Relaxed point defects in PIZn2 (I-42d)

Each is one defect in a periodic cell, named by the atoms that it adds and removes. Nearby atoms may have rearranged, and its site needn't be the most stable one. Unless it was free, the lattice is the bulk crystal's, which may come from another functional.

Zn in place of one I atom (I11P12Zn25, charge -1), relaxed in r2SCAN:
48
Lattice="2.9736 -8.9209 -5.8138 2.9736 8.9209 -5.8138 8.9209 -2.9736 5.8138" pbc="T T T"
P 5.964 -2.854 -8.58
P 5.927 2.88 -8.614
Zn 4.437 -3.823 -7.168
Zn 7.513 -1.862 -7.159
Zn 4.396 2.002 -7.129
I 5.898 -5.961 -5.803
P 8.934 -3.001 -5.78
P 14.837 -2.985 -5.802
I 11.898 -0.045 -5.805
P 8.972 2.928 -5.8
I 5.953 5.928 -5.803
Zn 5.915 -0.054 -5.654
P 2.963 3.048 -5.684
Zn 3.881 -1.088 -4.854
Zn 8.002 0.986 -4.943
Zn 3.896 -7.447 -4.349
Zn 7.884 -4.441 -4.336
Zn 13.905 -4.438 -4.303
Zn 9.887 -1.557 -4.279
Zn 3.951 4.508 -4.187
P 8.926 -5.968 -2.982
I 5.94 -2.975 -2.962
P 8.938 0.045 -2.965
I 5.982 -8.927 -2.945
P 2.937 -0.073 -2.945
I 5.914 2.944 -2.921
I 11.89 2.951 -2.869
P 8.903 5.926 -2.909
I 11.9 -2.984 -2.837
Zn 7.452 -6.847 -1.5
Zn 4.544 -5.053 -1.471
Zn 7.451 -0.962 -1.549
Zn 4.451 0.893 -1.538
Zn 7.373 4.951 -1.498
Zn 10.359 -5.128 -1.428
Zn 1.469 -0.946 -1.445
Zn 10.418 0.901 -1.446
P 5.955 -0.034 -0.065
I 8.92 -2.979 -0.006
I 8.922 2.969 0.013
P 11.81 -5.982 0.1
Zn 5.027 -1.527 1.399
Zn 6.899 1.455 1.39
Zn 6.9 -4.482 1.457
Zn 10.92 -1.453 1.542
Zn 10.913 -7.499 1.557
I 8.884 0.013 2.932
Zn 7.393 -2.026 4.378

Zn in place of one I atom (I11P12Zn25, charge -3), relaxed in r2SCAN:
48
Lattice="2.9736 -8.9209 -5.8138 2.9736 8.9209 -5.8138 8.9209 -2.9736 5.8138" pbc="T T T"
P 5.938 0.002 -11.592
P 5.879 2.917 -8.561
P 6.038 -2.807 -8.514
Zn 4.41 -3.753 -7.236
Zn 7.156 -1.812 -6.571
Zn 4.874 2.019 -6.532
I 5.89 -5.986 -5.823
P 8.939 -3.069 -5.8
I 11.882 -0.077 -5.793
Zn 5.886 0.016 -5.77
Zn 7.867 1.128 -5.056
Zn 4.009 -1.182 -4.946
Zn 7.976 -4.529 -4.358
Zn 3.872 -7.409 -4.281
Zn 9.796 -1.589 -4.298
Zn 13.937 -4.392 -4.205
Zn 3.752 4.566 -4.212
P 8.854 0.091 -3.067
P 8.954 -6.049 -2.98
I 5.981 -3.037 -2.957
P 3.009 -0.109 -3.01
I 6.017 -8.911 -2.94
I 5.873 3.011 -2.892
I 11.893 2.996 -2.877
I 11.863 -3.003 -2.842
Zn 4.621 -5.062 -1.56
Zn 7.446 -0.952 -1.601
Zn 4.486 0.903 -1.578
Zn 7.461 -6.943 -1.528
Zn 10.407 -5.056 -1.536
Zn 1.518 -0.877 -1.452
Zn 10.368 0.869 -1.538
Zn 7.364 4.96 -1.533
P 5.964 -0.054 -0.086
P 6.068 -5.951 -0.031
P 11.758 -5.992 0.04
I 8.939 -2.951 -0.045
I 3.003 -2.946 -0.006
P 11.877 0.156 0.025
I 8.936 2.974 0.008
Zn 6.946 1.441 1.341
Zn 6.948 -4.468 1.446
Zn 4.974 -1.494 1.413
Zn 11.101 -1.438 1.459
Zn 10.992 -7.495 1.552
P 5.94 -2.987 2.885
I 8.889 -0.037 2.9
Zn 7.394 -2.039 4.394

Zn in place of one I atom (I11P12Zn25, charge -2, atomic moments summing to 0.5 μB), relaxed in r2SCAN:
48
Lattice="2.9736 -8.9209 -5.8138 2.9736 8.9209 -5.8138 8.9209 -2.9736 5.8138" pbc="T T T"
P 5.846 2.918 -8.627
P 6.11 -2.703 -8.444
Zn 4.521 -3.676 -7.138
Zn 4.631 2.004 -6.806
Zn 7.483 -1.513 -6.727
I 5.874 -5.952 -5.816
P 8.958 -3.042 -5.798
P 14.823 -2.987 -5.802
I 11.894 -0.084 -5.83
Zn 5.72 0.02 -5.843
P 8.925 2.783 -5.838
P 2.927 3.162 -5.709
Zn 8.06 0.692 -5.155
Zn 3.938 -1.164 -4.714
Zn 7.921 -4.48 -4.373
Zn 3.836 -7.409 -4.34
Zn 13.97 -4.387 -4.194
Zn 9.929 -1.698 -4.228
Zn 3.83 4.621 -4.155
I 6.029 -8.912 -3.033
P 8.939 -5.99 -2.988
P 8.908 -0.037 -3.025
I 5.867 2.965 -2.953
P 8.883 5.88 -2.969
I 5.937 -3.05 -2.928
P 2.928 -0.025 -2.935
I 11.871 2.953 -2.895
I 11.908 -3.001 -2.789
Zn 7.44 -6.914 -1.563
Zn 7.443 -1.01 -1.564
Zn 4.567 -5.15 -1.547
Zn 10.373 -5.058 -1.482
Zn 4.476 0.934 -1.546
Zn 10.357 0.896 -1.501
Zn 7.351 4.934 -1.536
Zn 1.483 -0.938 -1.425
P 5.972 -0.033 -0.085
I 2.977 -2.977 -0.021
I 8.877 -3.014 -0.008
I 8.923 2.976 0.013
P 11.797 -5.934 0.066
Zn 6.832 -4.613 1.44
Zn 5.002 -1.53 1.359
Zn 6.936 1.459 1.365
Zn 10.95 -7.471 1.511
Zn 10.978 -1.354 1.555
I 8.87 -0.001 2.936
Zn 7.358 -2.084 4.356

Zn in place of one I atom (I11P12Zn25, charge -4, atomic moments summing to 0.5 μB), relaxed in r2SCAN:
48
Lattice="2.9736 -8.9209 -5.8138 2.9736 8.9209 -5.8138 8.9209 -2.9736 5.8138" pbc="T T T"
P 5.876 2.976 -8.598
P 6.075 -2.828 -8.546
Zn 4.453 -3.694 -7.226
Zn 7.172 -1.708 -6.651
Zn 4.865 1.918 -6.668
I 5.885 -5.984 -5.827
P 8.909 -3.055 -5.843
I 11.874 -0.065 -5.806
Zn 5.88 0.023 -5.763
P 2.993 3.072 -5.811
P 14.811 -2.964 -5.745
Zn 7.773 1.124 -4.938
Zn 4.093 -1.169 -4.84
Zn 7.978 -4.518 -4.386
Zn 3.846 -7.402 -4.264
Zn 9.76 -1.619 -4.299
Zn 13.918 -4.415 -4.185
Zn 3.706 4.496 -4.208
I 6.032 -8.9 -2.972
P 8.946 -6.028 -2.98
P 2.972 -0.123 -2.957
P 8.889 0.077 -3.046
I 6.008 -3.059 -2.919
I 11.848 -2.988 -2.883
I 5.893 3.011 -2.872
I 11.887 2.993 -2.873
Zn 10.421 -5.024 -1.556
Zn 7.456 -0.94 -1.603
Zn 4.5 0.89 -1.59
Zn 7.451 -6.93 -1.521
Zn 4.618 -5.087 -1.537
Zn 10.396 0.794 -1.514
Zn 7.355 4.964 -1.539
Zn 1.477 -0.854 -1.401
P 5.98 -0.042 -0.083
P 6.043 -5.999 0.001
P 11.788 -5.917 0.024
I 8.948 -2.953 -0.044
I 3.002 -2.947 0.001
I 8.939 2.967 0.017
Zn 6.942 -4.478 1.429
Zn 4.973 -1.484 1.402
Zn 11.134 -1.476 1.45
Zn 6.955 1.454 1.352
Zn 11.042 -7.449 1.493
P 5.937 -2.99 2.873
I 8.877 -0.038 2.91
Zn 7.373 -2.037 4.397

Zn in place of one P atom (I12P11Zn25, charge +1), relaxed in r2SCAN:
48
Lattice="2.9736 -8.9209 -5.8138 2.9736 8.9209 -5.8138 8.9209 -2.9736 5.8138" pbc="T T T"
Zn 6.709 1.043 -9.563
Zn 5.136 -1.163 -9.542
P 5.919 2.972 -8.681
P 6.024 -3.003 -8.584
I 8.973 -0.091 -8.634
Zn 4.414 2.15 -7.197
Zn 4.551 -3.985 -7.146
Zn 7.486 -2.096 -7.099
P 8.888 2.911 -5.853
I 5.834 -6.084 -5.751
P 2.988 -3.023 -5.797
I 5.945 -0.005 -5.786
P 9.027 -2.998 -5.72
Zn 3.918 -1.497 -4.38
Zn 9.927 -1.408 -4.351
Zn 4.009 4.586 -4.373
Zn 7.993 -4.451 -4.3
Zn 7.908 1.498 -4.341
P 2.978 0.055 -2.99
P 8.918 -5.984 -2.891
I 5.937 -2.991 -2.91
P 8.945 0.058 -2.899
I 5.952 3.024 -2.882
I 11.862 -2.935 -2.726
Zn 1.088 -0.777 -2.072
Zn 7.425 -6.936 -1.464
Zn 4.479 -4.987 -1.48
Zn 7.437 -0.935 -1.504
Zn 10.408 -5.077 -1.426
Zn 4.371 1.026 -1.436
Zn 10.339 1.077 -1.397
Zn 7.521 4.979 -1.4
I 9.085 -9.118 -0.063
I 2.854 -2.84 -0.094
P 5.922 0.02 -0.081
I 8.908 -2.972 -0.031
P 11.876 0.163 0.022
Zn 11.812 5.906 -0.012
I 9.11 3.181 0.05
Zn 10.954 -7.586 1.334
Zn 6.844 -4.477 1.34
Zn 4.964 -1.539 1.286
Zn 11.001 -1.416 1.373
Zn 6.816 1.468 1.423
I 8.894 -6 2.764
P 5.883 -3.003 2.786
I 8.937 0.068 2.802
Zn 7.744 -2.147 3.744

Zn in place of one P atom (I12P11Zn25, charge +3), loosely relaxed in r2SCAN:
48
Lattice="2.9736 -8.9209 -5.8138 2.9736 8.9209 -5.8138 8.9209 -2.9736 5.8138" pbc="T T T"
P 6.005 -2.975 -8.723
I 8.958 -0.06 -8.717
P 5.908 2.964 -8.702
Zn 4.517 -3.854 -7.209
Zn 7.367 -1.946 -7.199
Zn 4.515 1.956 -7.191
I 5.949 -5.979 -5.832
P 8.877 -2.96 -5.829
P 3.01 -2.921 -5.793
I 5.97 0.016 -5.804
P 2.985 2.92 -5.798
I 5.894 5.942 -5.789
Zn 9.77 -1.46 -4.389
Zn 3.984 -1.429 -4.358
Zn 7.972 -4.384 -4.3
Zn 7.965 1.543 -4.326
Zn 3.898 4.381 -4.326
Zn 4.463 -7.166 -4.004
Zn 13.366 -4.764 -4.001
P 8.916 -5.92 -2.904
I 5.917 -2.971 -2.894
I 11.874 -2.922 -2.91
P 8.913 0.029 -2.913
P 2.976 0.059 -2.911
I 11.876 2.923 -2.91
I 5.922 2.983 -2.882
P 8.904 5.881 -2.916
Zn 10.104 -10.406 -1.828
Zn 1.781 -1.486 -1.82
Zn 4.472 -4.975 -1.472
Zn 7.432 -0.962 -1.493
Zn 4.498 0.923 -1.452
Zn 7.357 5.007 -1.475
Zn 7.428 -6.813 -1.444
Zn 10.385 -5.032 -1.409
Zn 10.431 0.845 -1.443
I 8.971 -8.914 0.015
P 5.93 -5.921 0.008
I 8.912 -2.988 -0.009
P 5.974 -0.02 -0.011
I 8.917 2.993 -0.039
Zn 11.049 -7.455 1.398
Zn 6.955 -4.407 1.371
Zn 10.869 -1.56 1.376
Zn 5.047 -1.543 1.388
Zn 6.819 1.519 1.432
I 8.962 0.029 2.911
Zn 8.924 -2.978 5.784

Zn in place of one P atom (I12P11Zn25, charge +5), loosely relaxed in r2SCAN:
48
Lattice="2.9736 -8.9209 -5.8138 2.9736 8.9209 -5.8138 8.9209 -2.9736 5.8138" pbc="T T T"
P 5.974 -3.055 -8.72
I 8.97 -0.102 -8.72
P 5.993 2.986 -8.636
Zn 7.352 -2.003 -7.26
Zn 4.573 -3.982 -7.165
Zn 4.763 2.037 -6.864
P 8.848 -3.023 -5.891
P 8.866 2.977 -5.853
I 5.987 -6.019 -5.836
P 3.08 -2.917 -5.825
I 6.037 -0.025 -5.811
P 2.977 2.897 -5.813
I 5.828 5.95 -5.794
Zn 9.583 -1.481 -4.456
Zn 3.987 -1.356 -4.422
Zn 7.976 -4.434 -4.338
Zn 7.954 1.562 -4.314
Zn 3.862 4.285 -4.267
Zn 2.264 -4.249 -4.229
Zn 13.221 -5.074 -4.005
Zn 4.708 -7.036 -3.867
Zn 13.185 -1.023 -3.893
P 8.943 -5.972 -2.958
I 11.86 -3.025 -2.982
I 11.906 2.859 -2.981
P 8.872 5.795 -2.997
I 5.923 -2.981 -2.936
P 8.938 0.035 -2.943
P 2.987 0.067 -2.938
I 5.926 2.943 -2.907
Zn 1.868 -1.583 -1.976
Zn 7.305 -6.712 -1.605
Zn 7.473 -0.955 -1.504
Zn 10.482 0.831 -1.499
Zn 4.541 0.857 -1.493
Zn 7.358 4.972 -1.51
Zn 10.245 -5.224 -1.271
Zn 4.521 -4.654 -1.313
I 8.983 -8.993 -0.124
I 8.936 -3.032 -0.057
I 8.88 2.901 -0.141
P 5.979 -0.083 -0.034
Zn 6.964 -4.419 1.274
Zn 5.032 -1.626 1.314
Zn 10.868 -1.61 1.334
Zn 6.851 1.462 1.371
I 9 0.022 2.849
Zn 7.122 -1.489 3.658

Zn in place of one P atom (I12P11Zn25, charge -1), relaxed in r2SCAN:
48
Lattice="2.9736 -8.9209 -5.8138 2.9736 8.9209 -5.8138 8.9209 -2.9736 5.8138" pbc="T T T"
P 5.999 2.762 -8.856
I 8.972 -0.105 -8.667
P 5.95 -3.004 -8.571
Zn 4.502 2.068 -7.285
Zn 7.465 -2.054 -7.153
Zn 4.487 -3.883 -7.068
P 8.853 2.837 -5.894
P 3.007 3.084 -5.876
I 5.835 5.916 -5.944
I 11.957 -0.112 -5.833
I 6.126 -5.807 -5.73
P 2.911 -2.994 -5.664
Zn 14.209 -2.969 -5.707
P 9.025 -2.941 -5.746
I 5.87 -0.054 -5.719
Zn 4.114 -7.721 -4.49
Zn 7.911 1.421 -4.369
Zn 3.913 4.58 -4.388
Zn 8.063 -4.43 -4.303
Zn 9.92 -1.397 -4.331
Zn 3.711 -1.502 -4.123
Zn 13.828 -4.315 -3.904
I 11.817 2.934 -2.959
I 5.894 -2.971 -2.855
P 8.887 0.008 -2.866
I 5.967 3.04 -2.936
P 8.919 -5.969 -2.845
P 2.883 0.178 -2.795
I 11.727 -2.963 -2.641
Zn 7.441 -7.017 -1.452
Zn 4.383 -5.119 -1.518
Zn 4.557 1.078 -1.523
Zn 10.411 1.054 -1.513
Zn 7.408 -0.969 -1.425
Zn 7.548 5.05 -1.412
Zn 10.35 -5.036 -1.324
Zn 1.326 0.439 -1.108
P 5.905 0.019 -0.013
I 8.837 2.962 0.006
I 8.851 -2.976 0.081
Zn 4.829 -1.569 1.236
Zn 6.783 -4.607 1.378
Zn 11.06 -1.361 1.422
Zn 6.868 1.515 1.431
Zn 10.869 -7.568 1.488
P 5.832 -3.011 2.688
I 8.952 0.134 2.837
Zn 7.743 -2.328 3.702

Zn in place of one P atom (I12P11Zn25, charge -3), relaxed in r2SCAN:
48
Lattice="2.9736 -8.9209 -5.8138 2.9736 8.9209 -5.8138 8.9209 -2.9736 5.8138" pbc="T T T"
P 6.054 -2.928 -8.698
Zn 4.481 -3.738 -7.256
Zn 7.608 -2.102 -7.272
Zn 4.466 2.073 -7.286
P 8.85 2.843 -5.891
I 5.997 5.823 -5.864
I 6.073 -5.8 -5.775
I 5.919 -0.038 -5.779
P 2.986 2.999 -5.792
P 2.941 -2.932 -5.743
P 9.074 -2.931 -5.74
Zn 13.558 -2.615 -5.351
Zn 3.008 7.349 -4.832
Zn 3.788 -7.528 -4.635
Zn 8.026 -4.453 -4.384
Zn 7.91 1.424 -4.364
Zn 9.952 -1.435 -4.251
Zn 3.987 4.439 -4.301
Zn 3.679 -1.408 -4.184
Zn 2.174 1.558 -4.219
P 2.988 -6.003 -2.971
I 6.021 -8.961 -2.882
P 8.914 -5.936 -2.886
I 5.923 -2.95 -2.893
I 5.964 2.92 -2.891
I 11.811 2.877 -2.946
P 8.884 0.013 -2.846
I 11.727 -2.938 -2.68
P 2.711 -0.001 -2.66
Zn 7.44 -6.972 -1.47
Zn 4.398 0.934 -1.456
Zn 4.364 -5.051 -1.439
Zn 10.346 -4.965 -1.376
Zn 7.38 -0.972 -1.433
Zn 10.394 1.008 -1.428
Zn 7.712 5.115 -1.297
Zn 0.916 -0.108 -0.833
I 8.857 -8.808 -0.012
P 5.902 0.018 0.007
I 8.863 2.948 0.004
I 8.798 -2.99 0.055
Zn 4.883 -1.528 1.346
Zn 6.787 -4.598 1.363
Zn 6.907 1.533 1.416
Zn 10.868 -7.453 1.477
P 5.894 -3.02 2.723
I 8.959 0.207 2.848
Zn 7.792 -2.488 3.871

Zn in place of one P atom (I12P11Zn25, charge +2, atomic moments summing to 0.5 μB), relaxed in r2SCAN:
48
Lattice="2.9736 -8.9209 -5.8138 2.9736 8.9209 -5.8138 8.9209 -2.9736 5.8138" pbc="T T T"
P 6.006 -2.973 -8.664
P 5.952 2.974 -8.688
I 9.02 -0.048 -8.62
Zn 7.387 -1.921 -7.168
Zn 4.523 2.053 -7.181
Zn 4.571 -3.927 -7.136
I 5.959 -5.963 -5.755
P 3.008 -2.967 -5.78
P 8.891 -2.947 -5.794
I 5.939 0.018 -5.782
P 2.973 2.979 -5.795
P 8.915 2.951 -5.832
I 5.815 6.031 -5.832
Zn 9.847 -1.413 -4.418
Zn 7.976 -4.423 -4.312
Zn 3.927 -1.454 -4.335
Zn 7.956 1.53 -4.331
Zn 3.904 4.452 -4.337
Zn 4.203 -7.474 -4.045
Zn 13.284 -4.836 -3.876
I 11.853 2.905 -2.989
P 8.848 5.904 -2.997
P 8.926 -5.933 -2.886
I 5.92 -2.954 -2.889
I 11.866 -2.912 -2.873
P 8.926 0.029 -2.914
P 2.952 0.081 -2.917
I 5.925 3.009 -2.898
Zn 1.576 -1.349 -1.848
Zn 4.514 -4.985 -1.493
Zn 7.433 -0.957 -1.495
Zn 10.432 0.905 -1.459
Zn 7.351 5.072 -1.494
Zn 7.458 -6.898 -1.439
Zn 10.392 -5.049 -1.388
Zn 4.446 0.992 -1.437
Zn 0.268 0.315 -0.173
I 9.053 -9.02 -0.045
I 8.912 -2.981 -0.003
P 5.956 0.013 -0.04
I 8.927 3.036 -0.033
Zn 11.009 -7.528 1.374
Zn 6.882 -4.436 1.354
Zn 5 -1.488 1.368
Zn 10.864 -1.488 1.401
Zn 6.82 1.486 1.459
I 8.95 0.056 2.873
Zn 7.449 -1.912 4.004

Zn in place of one P atom (I12P11Zn25, charge +4, atomic moments summing to 0.5 μB), loosely relaxed in r2SCAN:
48
Lattice="2.9736 -8.9209 -5.8138 2.9736 8.9209 -5.8138 8.9209 -2.9736 5.8138" pbc="T T T"
P 5.982 -3.016 -8.71
I 8.952 -0.059 -8.705
P 5.922 3.026 -8.665
Zn 4.537 -3.954 -7.198
Zn 7.356 -1.966 -7.229
Zn 4.584 2.008 -7.065
P 8.86 -2.981 -5.858
I 5.962 -5.993 -5.817
P 3.049 -2.927 -5.818
I 5.989 0.019 -5.833
P 8.906 2.976 -5.804
I 5.881 5.916 -5.795
Zn 13.887 -1.624 -4.411
Zn 9.663 -1.454 -4.426
Zn 3.995 -1.378 -4.426
Zn 7.966 -4.41 -4.325
Zn 7.925 1.555 -4.316
Zn 3.867 4.345 -4.298
Zn 4.527 -7.14 -3.986
Zn 13.268 -4.936 -3.982
P 8.917 -5.957 -2.942
I 5.912 -2.985 -2.926
I 11.9 -2.923 -2.948
P 8.896 0.035 -2.925
P 2.991 0.053 -2.939
I 11.874 2.898 -2.932
I 5.914 2.972 -2.893
P 8.891 5.845 -2.94
Zn 1.894 -1.596 -1.938
Zn 7.344 -6.773 -1.541
Zn 7.424 -0.966 -1.501
Zn 10.422 0.835 -1.46
Zn 4.509 0.889 -1.475
Zn 7.346 4.991 -1.494
Zn 4.529 -4.846 -1.403
Zn 10.285 -5.17 -1.323
I 8.883 2.958 -0.084
I 9.017 -8.943 0.003
I 8.926 -3.005 -0.047
P 5.959 -0.054 -0.018
P 11.874 -0.056 0.019
Zn 6.964 -4.395 1.329
Zn 5.042 -1.591 1.361
Zn 10.857 -1.592 1.36
Zn 6.841 1.48 1.401
Zn 11.029 -7.322 1.47
I 8.971 0.021 2.883
Zn 7.104 -1.46 3.85

Zn in place of one P atom (I12P11Zn25, charge -2, atomic moments summing to 0.5 μB), relaxed in r2SCAN:
48
Lattice="2.9736 -8.9209 -5.8138 2.9736 8.9209 -5.8138 8.9209 -2.9736 5.8138" pbc="T T T"
Zn 5.307 -1.179 -9.639
P 5.901 2.754 -8.887
I 8.886 -0.075 -8.771
P 6.064 -3.034 -8.553
Zn 7.744 -2.208 -7.263
Zn 4.473 2.016 -7.259
Zn 4.552 -3.828 -7.034
Zn 11.378 -3.366 -6.717
I 5.799 5.889 -5.979
P 8.792 2.829 -5.938
P 9.269 -2.965 -5.771
Zn 13.685 -2.945 -5.802
P 2.991 3.038 -5.849
I 6.135 -5.785 -5.694
P 2.925 -2.969 -5.659
I 5.87 -0.079 -5.747
Zn 3.734 -7.859 -4.545
Zn 8.257 -4.522 -4.457
Zn 7.825 1.445 -4.378
Zn 3.971 4.47 -4.343
Zn 9.801 -1.399 -4.235
Zn 3.672 -1.487 -4.072
I 11.765 2.917 -2.963
P 8.943 -5.985 -2.857
I 5.866 -2.957 -2.866
I 5.962 3 -2.928
P 8.825 0.065 -2.838
P 2.814 0.147 -2.703
I 11.73 -2.961 -2.639
Zn 4.328 -5.136 -1.571
Zn 7.407 -6.979 -1.484
Zn 4.518 1.118 -1.518
Zn 7.347 -0.967 -1.437
Zn 10.364 1.029 -1.438
Zn 10.38 -5.024 -1.349
Zn 1.059 0.357 -1.155
I 8.868 -8.872 -0.032
I 8.837 -2.987 0.032
P 5.877 0.043 -0.015
I 8.915 2.84 0.091
Zn 4.805 -1.548 1.211
Zn 6.729 -4.612 1.328
Zn 10.816 -7.544 1.453
Zn 11.073 -1.382 1.489
Zn 6.915 1.464 1.457
P 5.77 -3.027 2.621
I 8.994 0.168 2.928
Zn 7.812 -2.452 3.424

Zn in place of one P atom (I12P11Zn25, charge -4, atomic moments summing to 0.4 μB), relaxed in r2SCAN:
48
Lattice="2.9736 -8.9209 -5.8138 2.9736 8.9209 -5.8138 8.9209 -2.9736 5.8138" pbc="T T T"
P 6.102 -2.937 -8.676
I 8.958 -0.041 -8.717
Zn 7.701 -2.172 -7.269
Zn 4.458 2.125 -7.279
Zn 4.518 -3.733 -7.229
Zn 11.291 -3.335 -6.665
P 8.846 2.83 -5.9
I 5.979 5.776 -5.89
I 6.084 -5.796 -5.772
I 5.916 -0.047 -5.812
P 2.966 2.992 -5.78
P 2.951 -2.915 -5.742
P 9.174 -2.941 -5.749
Zn 13.389 -2.864 -5.495
Zn 3.471 -7.603 -4.691
Zn 3.121 7.427 -4.736
Zn 8.122 -4.5 -4.459
Zn 7.853 1.429 -4.373
Zn 3.99 4.394 -4.266
Zn 3.669 -1.391 -4.174
Zn 9.828 -1.449 -4.18
P 2.966 -5.993 -2.994
I 11.785 2.872 -2.963
P 8.918 -5.956 -2.89
I 5.928 -2.947 -2.901
I 5.947 2.899 -2.909
P 8.841 0.055 -2.821
I 11.735 -2.917 -2.676
P 2.7 0.006 -2.644
Zn 7.433 -6.992 -1.482
Zn 4.365 -5.072 -1.46
Zn 4.396 1.003 -1.487
Zn 10.366 -4.969 -1.403
Zn 7.33 -0.958 -1.438
Zn 10.363 1.01 -1.388
Zn 0.895 -0.179 -0.896
I 8.853 -8.779 -0.01
I 8.808 -2.989 0.031
P 5.858 0.036 -0.004
I 8.861 2.833 0.025
Zn 4.858 -1.527 1.315
Zn 6.716 -4.57 1.36
Zn 6.917 1.507 1.414
Zn 10.842 -7.431 1.471
Zn 11.065 -1.451 1.576
P 5.841 -2.996 2.701
I 8.983 0.218 2.902
Zn 7.85 -2.506 3.705
